Relaxed crystal structures

MgSe (Cmmm), relaxed in r2SCAN:
{"group": "Cmmm", "cell": {"a": 5.478, "b": 20.006, "c": 3.99}, "sites": [["Mg", "2a", 0, 0, 0], ["Se", "2b", 0.5, 0, 0], ["Mg", "4j", 0, 0.4017, 0.5], ["Se", "4j", 0, 0.096, 0.5], ["Mg", "4i", 0, 0.1844, 0], ["Se", "4i", 0, 0.3132, 0]]}

MgSe (P63/mmc), relaxed in r2SCAN:
{"group": "P6_3/mmc", "cell": {"a": 3.79, "c": 6.909}, "sites": [["Se", "2a", 0, 0, 0], ["Mg", "2c", "1/3", "2/3", 0.25]]}
